Relaxed structures from a DFT study of dicobalt hexacarbonyl tert-butylacetylene adsorbed on bare MgO(100)

They can include metastable forms and reference structures, such as a clean host or a free molecule. Learned potentials proposed many of the starting structures, and made any amorphous part.

A slab (C12Co2H10Mg48O54), relaxed in r2SCAN+rVV10 with the first 32 atoms held:
126
Lattice="11.8655 0 0 0 11.8655 0 0 0 28" pbc="T T F"
O 1.464 1.476 5
O 4.431 1.476 5
O 7.397 1.476 5
O 10.364 1.476 5
Mg 2.948 2.96 5.04
Mg 5.915 2.96 5.04
Mg 8.881 2.96 5.04
Mg 11.847 2.96 5.04
O 1.464 4.442 5
O 4.431 4.442 5
O 7.397 4.442 5
O 10.364 4.442 5
Mg 2.948 5.926 5.04
Mg 5.915 5.926 5.04
Mg 8.881 5.926 5.04
Mg 11.847 5.926 5.04
O 1.464 7.408 5
O 4.431 7.408 5
O 7.397 7.408 5
O 10.364 7.408 5
Mg 2.948 8.892 5.04
Mg 5.915 8.892 5.04
Mg 8.881 8.892 5.04
Mg 11.847 8.892 5.04
O 1.464 10.375 5
O 4.431 10.375 5
O 7.397 10.375 5
O 10.364 10.375 5
Mg 2.948 11.859 5.04
Mg 5.915 11.859 5.04
Mg 8.881 11.859 5.04
Mg 11.847 11.859 5.04
Mg 1.462 1.48 7.12
Mg 4.434 1.479 7.116
Mg 7.399 1.475 7.122
Mg 10.36 1.479 7.124
O 2.949 2.958 7.121
O 5.913 2.961 7.119
O 8.881 2.961 7.12
O 11.848 2.959 7.126
Mg 1.464 4.442 7.122
Mg 4.431 4.443 7.12
Mg 7.398 4.443 7.119
Mg 10.366 4.441 7.123
O 2.949 5.927 7.121
O 5.914 5.925 7.12
O 8.881 5.925 7.12
O 11.848 5.926 7.12
Mg 1.465 7.405 7.117
Mg 4.434 7.406 7.118
Mg 7.4 7.41 7.124
Mg 10.36 7.408 7.121
O 2.949 8.892 7.118
O 5.912 8.891 7.121
O 8.881 8.891 7.126
O 11.849 8.892 7.117
Mg 1.464 10.375 7.109
Mg 4.435 10.374 7.116
Mg 7.401 10.374 7.126
Mg 10.356 10.375 7.125
O 2.949 11.857 7.116
O 5.911 11.858 7.121
O 8.88 11.86 7.127
O 11.847 11.859 7.118
Mg 2.959 0.002 9.178
Mg 11.826 0.009 9.18
O 1.468 1.464 9.241
O 4.43 1.476 9.244
O 7.39 1.483 9.231
O 10.364 1.482 9.247
Mg 2.948 2.962 9.201
Mg 5.916 2.96 9.198
Mg 8.878 2.962 9.197
Mg 11.85 2.968 9.228
O 1.469 4.445 9.235
O 4.432 4.442 9.242
O 7.397 4.443 9.241
O 10.363 4.444 9.244
Mg 2.948 5.924 9.205
Mg 5.916 5.925 9.201
Mg 8.881 5.926 9.201
Mg 11.848 5.923 9.202
O 1.465 7.415 9.241
O 4.431 7.409 9.241
O 7.396 7.405 9.239
O 10.37 7.404 9.237
Mg 2.958 8.88 9.187
Mg 5.919 8.891 9.202
Mg 8.877 8.89 9.237
Mg 11.836 8.879 9.181
O 1.472 10.372 9.228
O 4.425 10.376 9.249
O 7.389 10.372 9.235
O 10.374 10.375 9.241
Mg 5.918 11.859 9.201
Mg 8.866 11.859 9.235
H 1.051 10.654 10.988
O 8.85 0.055 11.712
O 0.325 2.694 11.928
O 9.257 8.799 11.878
C 0.743 10.789 12.037
C 9.873 0.078 12.232
H 3.646 10.213 12.278
H 3.101 0.838 12.424
C 0.076 1.668 12.375
C 10.226 9.093 12.414
O 1.38 7.162 12.75
Co 11.443 0.13 13.04
C 0.788 8.119 12.957
Co 11.716 9.566 13.265
C 1.252 10.964 13.259
C 3.563 10.145 13.367
C 3.072 0.727 13.511
H 3.25 9.134 13.632
H 4.554 10.314 13.794
H 4.082 0.885 13.897
H 2.423 1.502 13.921
C 2.58 11.194 13.914
C 11.148 0.565 14.744
C 11.388 9.408 15.012
C 2.499 11.09 15.434
H 2.187 10.091 15.741
O 10.961 0.851 15.833
H 1.79 11.812 15.842
H 3.477 11.291 15.877
O 11.181 9.317 16.131

A slab (C12Co2H10Mg48O54), relaxed in r2SCAN+rVV10 with the first 32 atoms held:
126
Lattice="11.8655 0 0 0 11.8655 0 0 0 28" pbc="T T F"
O 1.464 1.476 5
O 4.431 1.476 5
O 7.397 1.476 5
O 10.364 1.476 5
Mg 2.948 2.96 5.04
Mg 5.915 2.96 5.04
Mg 8.881 2.96 5.04
Mg 11.847 2.96 5.04
O 1.464 4.442 5
O 4.431 4.442 5
O 7.397 4.442 5
O 10.364 4.442 5
Mg 2.948 5.926 5.04
Mg 5.915 5.926 5.04
Mg 8.881 5.926 5.04
Mg 11.847 5.926 5.04
O 1.464 7.408 5
O 4.431 7.408 5
O 7.397 7.408 5
O 10.364 7.408 5
Mg 2.948 8.892 5.04
Mg 5.915 8.892 5.04
Mg 8.881 8.892 5.04
Mg 11.847 8.892 5.04
O 1.464 10.375 5
O 4.431 10.375 5
O 7.397 10.375 5
O 10.364 10.375 5
Mg 2.948 11.859 5.04
Mg 5.915 11.859 5.04
Mg 8.881 11.859 5.04
Mg 11.847 11.859 5.04
Mg 1.462 1.479 7.118
Mg 4.431 1.48 7.117
Mg 7.402 1.477 7.121
Mg 10.361 1.474 7.124
O 2.947 2.959 7.121
O 5.913 2.959 7.12
O 8.88 2.961 7.12
O 11.848 2.96 7.12
Mg 1.465 4.442 7.12
Mg 4.432 4.443 7.122
Mg 7.396 4.443 7.122
Mg 10.364 4.442 7.119
O 2.947 5.927 7.121
O 5.913 5.926 7.125
O 8.88 5.924 7.12
O 11.849 5.924 7.119
Mg 1.462 7.406 7.117
Mg 4.433 7.405 7.119
Mg 7.402 7.406 7.123
Mg 10.363 7.41 7.123
O 2.947 8.893 7.117
O 5.914 8.891 7.118
O 8.881 8.89 7.127
O 11.85 8.892 7.121
Mg 1.461 10.376 7.116
Mg 4.432 10.376 7.109
Mg 7.406 10.376 7.126
Mg 10.36 10.376 7.127
O 2.947 11.858 7.118
O 5.913 11.858 7.117
O 8.88 11.86 7.127
O 11.85 11.859 7.121
Mg 2.938 0.005 9.186
Mg 5.926 0.006 9.18
O 1.465 1.477 9.242
O 4.43 1.47 9.241
O 7.391 1.482 9.239
O 10.367 1.482 9.237
Mg 2.948 2.962 9.206
Mg 5.913 2.963 9.203
Mg 8.881 2.96 9.2
Mg 11.845 2.96 9.201
O 1.464 4.443 9.242
O 4.428 4.441 9.236
O 7.398 4.442 9.244
O 10.364 4.442 9.241
Mg 2.948 5.923 9.202
Mg 5.911 5.919 9.221
Mg 8.883 5.924 9.198
Mg 11.845 5.925 9.199
O 1.466 7.409 9.244
O 4.428 7.42 9.241
O 7.396 7.402 9.247
O 10.371 7.402 9.231
Mg 2.937 8.883 9.18
Mg 5.934 8.877 9.18
Mg 8.895 8.892 9.236
Mg 11.844 8.892 9.201
O 1.471 10.375 9.249
O 4.423 10.378 9.229
O 7.387 10.375 9.239
O 10.373 10.377 9.235
Mg 8.887 11.861 9.241
Mg 11.843 11.86 9.202
H 4.858 10.173 10.999
O 8.89 8.816 11.716
O 8.61 0.078 11.791
C 5.177 10.082 12.049
O 5.448 6.302 12.062
C 7.874 8.84 12.248
H 2.291 10.72 12.285
C 7.633 11.702 12.341
C 5.746 7.33 12.468
H 2.77 8.239 12.594
O 4.719 1.912 12.665
C 5.261 0.929 12.884
Co 6.313 8.87 13.077
Co 6.138 11.315 13.219
C 4.682 9.974 13.284
C 2.399 10.87 13.363
H 2.754 0.02 13.542
C 2.817 8.423 13.671
H 1.412 10.771 13.82
C 3.357 9.831 13.97
H 3.448 7.658 14.125
H 1.809 8.324 14.078
C 6.612 8.474 14.79
C 6.495 11.51 14.955
C 3.462 10.037 15.478
H 3.792 11.051 15.71
O 6.8 8.211 15.885
H 4.169 9.335 15.925
H 2.488 9.882 15.946
O 6.727 11.625 16.068

A slab (C12Co2H10Mg48O54), relaxed in r2SCAN+rVV10 with the first 32 atoms held:
126
Lattice="11.8655 0 0 0 11.8655 0 0 0 28" pbc="T T F"
O 1.464 1.476 5
O 4.431 1.476 5
O 7.397 1.476 5
O 10.364 1.476 5
Mg 2.948 2.96 5.04
Mg 5.915 2.96 5.04
Mg 8.881 2.96 5.04
Mg 11.847 2.96 5.04
O 1.464 4.442 5
O 4.431 4.442 5
O 7.397 4.442 5
O 10.364 4.442 5
Mg 2.948 5.926 5.04
Mg 5.915 5.926 5.04
Mg 8.881 5.926 5.04
Mg 11.847 5.926 5.04
O 1.464 7.408 5
O 4.431 7.408 5
O 7.397 7.408 5
O 10.364 7.408 5
Mg 2.948 8.892 5.04
Mg 5.915 8.892 5.04
Mg 8.881 8.892 5.04
Mg 11.847 8.892 5.04
O 1.464 10.375 5
O 4.431 10.375 5
O 7.397 10.375 5
O 10.364 10.375 5
Mg 2.948 11.859 5.04
Mg 5.915 11.859 5.04
Mg 8.881 11.859 5.04
Mg 11.847 11.859 5.04
Mg 1.463 1.475 7.122
Mg 4.431 1.477 7.119
Mg 7.397 1.477 7.12
Mg 10.365 1.476 7.122
O 2.948 2.958 7.12
O 5.915 2.959 7.12
O 8.88 2.96 7.121
O 11.846 2.96 7.12
Mg 1.469 4.442 7.12
Mg 4.428 4.444 7.124
Mg 7.394 4.44 7.118
Mg 10.364 4.439 7.117
O 2.947 5.924 7.126
O 5.917 5.925 7.121
O 8.879 5.926 7.118
O 11.845 5.926 7.117
Mg 1.473 7.409 7.125
Mg 4.427 7.407 7.126
Mg 7.393 7.407 7.117
Mg 10.364 7.408 7.109
O 2.948 8.893 7.127
O 5.918 8.891 7.12
O 8.88 8.891 7.116
O 11.847 8.893 7.118
Mg 1.469 10.379 7.123
Mg 4.43 10.374 7.122
Mg 7.395 10.378 7.116
Mg 10.366 10.379 7.12
O 2.948 11.86 7.119
O 5.916 11.86 7.118
O 8.88 11.857 7.121
O 11.846 11.858 7.126
Mg 11.844 0.002 9.229
O 1.466 1.479 9.243
O 4.431 1.477 9.241
O 7.396 1.476 9.242
O 10.359 1.479 9.235
Mg 2.947 2.959 9.201
Mg 5.912 2.959 9.201
Mg 8.881 2.958 9.205
Mg 11.845 2.957 9.202
O 1.458 4.438 9.238
O 4.433 4.439 9.24
O 7.397 4.442 9.241
O 10.363 4.448 9.241
Mg 2.951 5.923 9.239
Mg 5.909 5.924 9.202
Mg 8.87 5.914 9.187
Mg 11.857 5.913 9.18
O 1.454 7.409 9.24
O 4.439 7.406 9.235
O 7.403 7.41 9.25
O 10.355 7.405 9.227
Mg 0.004 8.909 9.18
Mg 2.963 8.892 9.234
Mg 5.911 8.893 9.201
Mg 8.869 8.901 9.178
O 1.465 10.382 9.247
O 4.439 10.382 9.231
O 7.399 10.376 9.244
O 10.36 10.363 9.242
Mg 2.95 11.861 9.197
Mg 5.913 11.86 9.198
Mg 8.881 11.862 9.2
H 10.784 7.708 10.978
O 2.987 8.954 11.714
O 2.552 5.841 11.882
O 11.539 11.625 11.91
C 11.088 7.854 12.025
H 8.182 7.299 12.239
C 1.962 8.988 12.231
C 1.585 6.143 12.42
H 8.749 9.786 12.379
C 11.774 10.597 12.359
O 10.424 4.229 12.757
C 11.018 5.185 12.96
Co 0.388 9.056 13.031
C 10.57 8.038 13.242
Co 0.097 6.629 13.265
C 8.254 7.232 13.328
C 8.759 9.678 13.467
H 8.561 6.221 13.599
H 7.26 7.405 13.747
H 7.744 9.843 13.836
C 9.237 8.277 13.882
H 9.406 10.451 13.885
C 0.68 9.494 14.735
C 0.406 6.479 15.015
C 9.301 8.178 15.403
H 9.596 7.175 15.716
H 8.322 8.393 15.835
H 10.018 8.889 15.815
O 0.867 9.782 15.824
O 0.601 6.392 16.137

A slab (C12Co2H10Mg48O54), relaxed in r2SCAN+rVV10 with the first 32 atoms held:
126
Lattice="11.8655 0 0 0 11.8655 0 0 0 28" pbc="T T F"
O 1.464 1.476 5
O 4.431 1.476 5
O 7.397 1.476 5
O 10.364 1.476 5
Mg 2.948 2.96 5.04
Mg 5.915 2.96 5.04
Mg 8.881 2.96 5.04
Mg 11.847 2.96 5.04
O 1.464 4.442 5
O 4.431 4.442 5
O 7.397 4.442 5
O 10.364 4.442 5
Mg 2.948 5.926 5.04
Mg 5.915 5.926 5.04
Mg 8.881 5.926 5.04
Mg 11.847 5.926 5.04
O 1.464 7.408 5
O 4.431 7.408 5
O 7.397 7.408 5
O 10.364 7.408 5
Mg 2.948 8.892 5.04
Mg 5.915 8.892 5.04
Mg 8.881 8.892 5.04
Mg 11.847 8.892 5.04
O 1.464 10.375 5
O 4.431 10.375 5
O 7.397 10.375 5
O 10.364 10.375 5
Mg 2.948 11.859 5.04
Mg 5.915 11.859 5.04
Mg 8.881 11.859 5.04
Mg 11.847 11.859 5.04
Mg 1.461 1.474 7.119
Mg 4.431 1.476 7.109
Mg 7.401 1.476 7.117
Mg 10.364 1.476 7.122
O 2.949 2.96 7.117
O 5.914 2.96 7.118
O 8.88 2.96 7.121
O 11.848 2.96 7.122
Mg 1.462 4.445 7.117
Mg 4.432 4.446 7.117
Mg 7.4 4.445 7.118
Mg 10.363 4.442 7.121
O 2.948 5.922 7.121
O 5.915 5.923 7.121
O 8.881 5.925 7.12
O 11.846 5.924 7.119
Mg 1.466 7.41 7.123
Mg 4.432 7.413 7.127
Mg 7.396 7.411 7.124
Mg 10.363 7.409 7.119
O 2.946 8.892 7.127
O 5.916 8.892 7.127
O 8.882 8.892 7.12
O 11.845 8.892 7.12
Mg 1.462 10.371 7.123
Mg 4.431 10.367 7.125
Mg 7.398 10.371 7.121
Mg 10.364 10.377 7.122
O 2.947 11.859 7.118
O 5.914 11.86 7.117
O 8.881 11.86 7.12
O 11.848 11.859 7.125
O 1.476 1.479 9.241
O 4.434 1.484 9.229
O 7.391 1.476 9.24
O 10.363 1.479 9.236
Mg 2.938 2.97 9.181
Mg 5.926 2.969 9.187
Mg 8.883 2.959 9.206
Mg 11.844 2.959 9.203
O 1.465 4.441 9.244
O 4.431 4.436 9.249
O 7.398 4.442 9.242
O 10.364 4.443 9.242
Mg 2.947 5.929 9.201
Mg 5.916 5.93 9.202
Mg 8.881 5.928 9.201
Mg 11.846 5.927 9.199
O 1.458 7.402 9.232
O 4.433 7.4 9.235
O 7.403 7.406 9.238
O 10.364 7.409 9.241
Mg 2.947 8.878 9.237
Mg 5.917 8.886 9.24
Mg 8.881 8.892 9.2
Mg 11.845 8.89 9.198
O 1.458 10.377 9.247
O 4.431 10.386 9.24
O 7.404 10.381 9.238
O 10.363 10.375 9.244
Mg 2.932 11.838 9.181
Mg 5.928 11.847 9.18
Mg 8.884 11.86 9.203
Mg 11.84 11.861 9.219
H 4.224 1.047 10.997
O 2.872 8.892 11.718
O 6.004 9.172 11.804
C 4.133 0.731 12.048
O 0.354 0.475 12.088
H 4.758 3.62 12.257
C 2.896 9.906 12.255
C 5.76 10.15 12.352
C 1.383 0.171 12.488
H 2.283 3.135 12.576
O 7.827 1.205 12.653
C 6.847 0.662 12.88
Co 2.925 11.466 13.086
Co 5.37 11.649 13.223
C 4.026 1.235 13.28
C 4.91 3.523 13.335
H 5.929 3.175 13.516
C 2.468 3.098 13.653
H 4.808 4.514 13.783
C 3.878 2.566 13.954
H 1.704 2.469 14.114
H 2.366 4.11 14.051
C 2.538 11.168 14.801
C 5.572 11.303 14.961
C 4.089 2.474 15.463
H 5.103 2.145 15.695
H 3.388 1.773 15.918
H 3.936 3.452 15.923
O 2.282 10.982 15.898
O 5.692 11.081 16.075

The free adsorbate (C12Co2H10O6), relaxed in r2SCAN+rVV10:
30
C12Co2H10O6
C 1.999 1.586 -0.089
C 1.464 0.212 0.341
C 2.433 -0.877 -0.145
C 1.358 0.159 1.863
C 0.135 -0.009 -0.318
C -0.427 -0.172 -1.526
Co -1.545 1.002 -0.459
C -1.898 1.399 1.243
O -2.12 1.656 2.334
C -3.118 0.983 -1.302
O -4.114 0.97 -1.859
C -0.974 2.546 -1.053
O -0.62 3.552 -1.464
Co -1.233 -1.418 -0.274
C -0.266 -2.843 -0.577
O 0.342 -3.787 -0.794
C -1.561 -1.594 1.469
O -1.77 -1.7 2.587
C -2.717 -1.943 -1.118
O -3.654 -2.281 -1.675
H 3.01 1.723 0.301
H 1.373 2.388 0.302
H 2.036 1.673 -1.177
H 2.505 -0.883 -1.234
H 3.427 -0.691 0.266
H 2.112 -1.865 0.187
H 0.66 0.91 2.236
H 1.019 -0.822 2.198
H 2.335 0.352 2.312
H -0.193 -0.222 -2.577
